Relaxed crystal structures

In2Se5 (P21/m), relaxed in r2SCAN+rVV10:
{"group": "P2_1/m", "cell": {"a": 4.052, "b": 13.82, "c": 7.143, "beta": 88.44}, "sites": [["In", "4f", 0.2423, 0.059, 0.1671], ["Se", "4f", 0.7487, 0.1218, 0.9635], ["Se", "4f", 0.2065, 0.113, 0.5094], ["Se", "2e", 0.5687, 0.25, 0.4893]]}

In4Se5 (Cmcm), relaxed in r2SCAN+rVV10:
{"group": "Cmcm", "cell": {"a": 4.076, "b": 12.654, "c": 20.403}, "sites": [["In", "8f", 0, 0.94, 0.0577], ["In", "8f", 0, 0.2588, 0.1515], ["Se", "8f", 0, 0.7269, 0.0704], ["Se", "8f", 0, 0.466, 0.1419], ["Se", "4c", 0, 0.1406, 0.25]]}

In4Se5 (Pbcm), relaxed in r2SCAN+rVV10:
{"group": "Pbcm", "cell": {"a": 4.051, "b": 12.628, "c": 20.52}, "sites": [["In", "8e", 0.2068, 0.1928, 0.0585], ["In", "8e", 0.2901, 0.5103, 0.1521], ["Se", "4d", 0.0861, 0.4103, 0.25], ["Se", "8e", 0.2215, 0.5212, 0.5706], ["Se", "8e", 0.2948, 0.719, 0.1422]]}

In2Se (P-3m1), relaxed in r2SCAN+D4:
{"group": "P-3m1", "cell": {"a": 4.13, "c": 5.475}, "sites": [["Se", "1a", 0, 0, 0], ["In", "2d", "1/3", "2/3", 0.3127]]}

In4Se3 (P-3m1), relaxed in r2SCAN+D4:
{"group": "P-3m1", "cell": {"a": 4.081, "c": 15.172}, "sites": [["Se", "1a", 0, 0, 0], ["In", "2d", "1/3", "2/3", 0.1183], ["Se", "2d", "2/3", "1/3", 0.326], ["In", "2c", 0, 0, 0.4078]]}

In2Se5 (C2/c), relaxed in r2SCAN+rVV10:
{"group": "C2/c", "cell": {"a": 15.625, "b": 4.083, "c": 15.596, "beta": 126.82}, "sites": [["In", "8f", 0.9091, 0.2455, 0.0026], ["Se", "8f", 0.1252, 0.2516, 0.1202], ["Se", "8f", 0.8565, 0.3067, 0.1288], ["Se", "4e", 0, 0.6717, 0.25]]}

In2Se5 (P212121), relaxed in r2SCAN+rVV10:
{"group": "P2_12_12_1", "cell": {"a": 8.112, "b": 5.24, "c": 18.77}, "sites": [["In", "4a", 0.1235, 0.2721, 0.3163], ["In", "4a", 0.6261, 0.2707, 0.3149], ["Se", "4a", 0.8745, 0.9524, 0.3142], ["Se", "4a", 0.3753, 0.9479, 0.3167], ["Se", "4a", 0.1074, 0.5376, 0.4304], ["Se", "4a", 0.6391, 0.5387, 0.4287], ["Se", "4a", 0.872, 0.3292, 0.4793]]}

In2Se5 (P212121), relaxed in r2SCAN+D4:
{"group": "P2_12_12_1", "cell": {"a": 8.126, "b": 5.332, "c": 18.765}, "sites": [["In", "4a", 0.1233, 0.2722, 0.3156], ["In", "4a", 0.6263, 0.271, 0.3145], ["Se", "4a", 0.8745, 0.9582, 0.314], ["Se", "4a", 0.3753, 0.9548, 0.3162], ["Se", "4a", 0.1069, 0.5349, 0.4295], ["Se", "4a", 0.6399, 0.5363, 0.428], ["Se", "4a", 0.8723, 0.3319, 0.4784]]}

In2Se7 (P212121), relaxed in r2SCAN+rVV10:
{"group": "P2_12_12_1", "cell": {"a": 8.233, "b": 5.508, "c": 23.666}, "sites": [["In", "4a", 0.1231, 0.0459, 0.2974], ["In", "4a", 0.6269, 0.0409, 0.2977], ["Se", "4a", 0.876, 0.7369, 0.304], ["Se", "4a", 0.3741, 0.7387, 0.3028], ["Se", "4a", 0.135, 0.3, 0.3866], ["Se", "4a", 0.6154, 0.2991, 0.3863], ["Se", "4a", 0.1063, 0.9483, 0.4436], ["Se", "4a", 0.6434, 0.9487, 0.4438], ["Se", "4a", 0.8751, 0.0409, 0.4961]]}

In2Se7 (P21/c), relaxed in r2SCAN+D4:
{"group": "P2_1/c", "cell": {"a": 8.144, "b": 5.471, "c": 24.216, "beta": 88.66}, "sites": [["In", "4e", 0.1232, 0.8428, 0.3018], ["In", "4e", 0.6196, 0.8406, 0.3006], ["Se", "4e", 0.8713, 0.5344, 0.2972], ["Se", "4e", 0.3722, 0.5279, 0.3], ["Se", "4e", 0.1223, 0.1012, 0.3887], ["Se", "4e", 0.6149, 0.1022, 0.3882], ["Se", "4e", 0.1139, 0.7828, 0.4548], ["Se", "4e", 0.6299, 0.8036, 0.458], ["Se", "4e", 0.8684, 0.5732, 0.4367]]}
